Relaxed crystal structures

LiMn2O2F3 (Cmcm), relaxed in r2SCAN+U:
{"group": "Cmcm", "cell": {"a": 3.742, "b": 9.61, "c": 10.418}, "sites": [["Li", "4c", 0, 0.1699, 0.25], ["Mn", "8f", 0, 0.1559, 0.5577], ["O", "8f", 0, 0.3123, 0.0541], ["F", "4c", 0, 0.751, 0.25], ["F", "8f", 0, 0.0291, 0.1216]]}

MnFe2O2F4 (P42/mnm), relaxed in r2SCAN+U:
{"group": "P4_2/mnm", "cell": {"a": 4.674, "c": 9.508}, "sites": [["Mn", "2a", 0, 0, 0], ["Fe", "4e", 0, 0, 0.3531], ["O", "4f", 0.3038, 0.3038, 0], ["F", "8j", 0.299, 0.299, 0.3173]]}

LiMn2OF3 (I4mm), relaxed in r2SCAN+U:
{"group": "I4mm", "cell": {"a": 4.31, "c": 8.558}, "sites": [["Mn", "4b", 0, 0.5, 0], ["O", "2a", 0, 0, 0.0168], ["Li", "2a", 0, 0, 0.2369], ["F", "2a", 0, 0, 0.4657], ["F", "4b", 0, 0.5, 0.2497]]}

MnCr2O2F4 (P42/mnm), relaxed in r2SCAN+U:
{"group": "P4_2/mnm", "cell": {"a": 4.645, "c": 9.392}, "sites": [["Mn", "2a", 0, 0, 0], ["Cr", "4e", 0, 0, 0.3486], ["O", "4f", 0.3118, 0.3118, 0], ["F", "8j", 0.2962, 0.2962, 0.3178]]}

MnFe2O2F4 (Pbcn), relaxed in r2SCAN+U:
{"group": "Pbcn", "cell": {"a": 14.142, "b": 5.658, "c": 5.122}, "sites": [["Mn", "4c", 0, 0.1818, 0.25], ["Fe", "8d", 0.1829, 0.3439, 0.7788], ["F", "8d", 0.0901, 0.3993, 0.4676], ["F", "8d", 0.0802, 0.1192, 0.9077], ["O", "8d", 0.2598, 0.1214, 0.6164]]}

MnFe2O2F4 (Pnnm), relaxed in r2SCAN+U:
{"group": "Pnnm", "cell": {"a": 14.168, "b": 4.756, "c": 3.104}, "sites": [["Mn", "2a", 0, 0, 0], ["Fe", "4g", 0.316, 0.017, 0], ["F", "4g", 0.1043, 0.3199, 0], ["O", "4g", 0.2333, 0.7083, 0], ["F", "4g", 0.4315, 0.2847, 0]]}

MnFeOF3 (P-421m), relaxed in r2SCAN+U:
{"group": "P-42_1m", "cell": {"a": 4.724, "c": 12.807}, "sites": [["Mn", "2c", 0, 0.5, 0.8171], ["Mn", "2c", 0, 0.5, 0.56], ["Fe", "2c", 0, 0.5, 0.0762], ["Fe", "2c", 0, 0.5, 0.2929], ["O", "4e", 0.3039, 0.8039, 0.8156], ["F", "4e", 0.2983, 0.7983, 0.0493], ["F", "4e", 0.2941, 0.7941, 0.3157], ["F", "4e", 0.3109, 0.8109, 0.5732]]}

MnFe2O2F4 (P-421m), relaxed in r2SCAN+U:
{"group": "P-42_1m", "cell": {"a": 4.686, "c": 18.98}, "sites": [["Mn", "2c", 0, 0.5, 0.8773], ["Mn", "2c", 0, 0.5, 0.7047], ["Fe", "2c", 0, 0.5, 0.0527], ["Fe", "2c", 0, 0.5, 0.2], ["Fe", "2c", 0, 0.5, 0.3852], ["Fe", "2c", 0, 0.5, 0.5305], ["O", "4e", 0.3037, 0.8037, 0.8741], ["O", "4e", 0.2968, 0.7968, 0.5443], ["F", "4e", 0.2981, 0.7981, 0.033], ["F", "4e", 0.2945, 0.7945, 0.2124], ["F", "4e", 0.2994, 0.7994, 0.3787], ["F", "4e", 0.316, 0.816, 0.7067]]}

Mn3Fe2O2F8 (P-421m), relaxed in r2SCAN:
{"group": "P-42_1m", "cell": {"a": 4.716, "c": 16.089}, "sites": [["Mn", "2c", 0, 0.5, 0.8567], ["Mn", "2c", 0, 0.5, 0.6546], ["Mn", "2c", 0, 0.5, 0.4437], ["Fe", "2c", 0, 0.5, 0.0613], ["Fe", "2c", 0, 0.5, 0.2303], ["O", "4e", 0.2983, 0.7983, 0.8546], ["F", "4e", 0.2987, 0.7987, 0.0406], ["F", "4e", 0.2955, 0.7955, 0.2468], ["F", "4e", 0.307, 0.807, 0.4498], ["F", "4e", 0.3103, 0.8103, 0.6625]]}

Mn3Fe2O2F8 (Pbcn), relaxed in r2SCAN+U:
{"group": "Pbcn", "cell": {"a": 24.144, "b": 5.699, "c": 5.189}, "sites": [["Mn", "4c", 0, 0.1845, 0.25], ["Mn", "8d", 0.1062, 0.3189, 0.7525], ["Fe", "8d", 0.2115, 0.1524, 0.222], ["F", "8d", 0.0573, 0.4044, 0.4289], ["F", "8d", 0.0477, 0.1013, 0.9198], ["F", "8d", 0.1569, 0.0986, 0.5317], ["F", "8d", 0.1516, 0.3757, 0.0992], ["O", "8d", 0.2556, 0.3765, 0.385]]}

Mn3Fe2O2F8 (Pnnm), relaxed in r2SCAN+U:
{"group": "Pnnm", "cell": {"a": 24.101, "b": 4.785, "c": 3.169}, "sites": [["Mn", "2a", 0, 0, 0], ["Mn", "4g", 0.3941, -0.0006, 0], ["Fe", "4g", 0.2122, 0.9795, 0], ["O", "4g", 0.2594, 0.2919, 0], ["F", "4g", 0.0646, 0.299, 0], ["F", "4g", 0.1445, 0.7188, 0], ["F", "4g", 0.3344, 0.677, 0], ["F", "4g", 0.4594, 0.2938, 0]]}
